Relaxed surfaces of W15P2O50 (R-3)

Miller indices refer to the conventional cell with roughly a = 7.3 Å, c = 70.1 Å. A slab's termination, or an adsorbate's site, needn't be the most stable one. Unless it was free, the lattice is the bulk crystal's, which may come from another functional.

A (0001) slab (50 O, 2 P and 15 W atoms), relaxed in r2SCAN:
67
Lattice="7.2717 0 0 -3.6359 6.2975 0 0 0 40.1641" pbc="T T F"
O 0 0 7.363
P 0 0 8.806
O 1.226 0.734 9.505
O 6.023 0.695 9.505
O 3.658 4.869 9.505
O 3.601 0.547 10.909
O 4.998 2.845 10.909
O 2.309 2.906 10.909
W 5.326 0.821 11.287
W 1.684 1.274 11.287
W 3.898 4.202 11.287
O -0.035 1.568 11.669
O -2.26 5.543 11.669
O 2.295 5.483 11.669
O 4.944 1.316 13.077
O 2.304 1.357 13.077
O 3.66 3.624 13.077
W 3.636 2.099 14.215
O 3.612 0.571 15.348
O 4.971 2.843 15.348
O 2.325 2.883 15.348
O 0.04 2.64 16.798
O -1.369 4.943 16.798
O 1.33 5.012 16.798
W 3.384 0 17.148
W -1.692 2.931 17.148
W 1.944 3.367 17.148
O 4.965 1.286 17.498
O 2.267 1.355 17.498
O 3.676 3.657 17.498
O -1.31 3.413 18.947
O 1.335 3.456 18.947
O -0.025 5.726 18.947
W 0 4.198 20.082
O 0.025 2.671 21.217
O -1.335 4.941 21.217
O 1.31 4.983 21.217
O 1.369 0.745 22.666
O 5.942 0.813 22.666
O 3.596 4.74 22.666
W 0.252 2.099 23.016
W -1.944 5.03 23.016
W 1.692 5.466 23.016
O -1.33 3.385 23.366
O 1.369 3.454 23.366
O -0.04 5.756 23.366
O 0.024 1.528 24.816
O -2.325 5.513 24.816
O 2.301 5.554 24.816
W 0 0 25.949
O 1.332 0.742 27.087
O 5.963 0.783 27.087
O 3.612 4.773 27.087
O 3.67 0.531 28.495
O 2.26 2.853 28.495
O 4.977 2.913 28.495
W 1.952 0.825 28.877
W 5.581 1.278 28.877
W 3.374 4.195 28.877
O 0.035 1.552 29.255
O -2.309 5.491 29.255
O 2.274 5.552 29.255
O 2.41 1.365 30.66
O 4.885 1.404 30.66
O 3.613 3.528 30.66
P 3.636 2.099 31.358
O 3.636 2.099 32.801
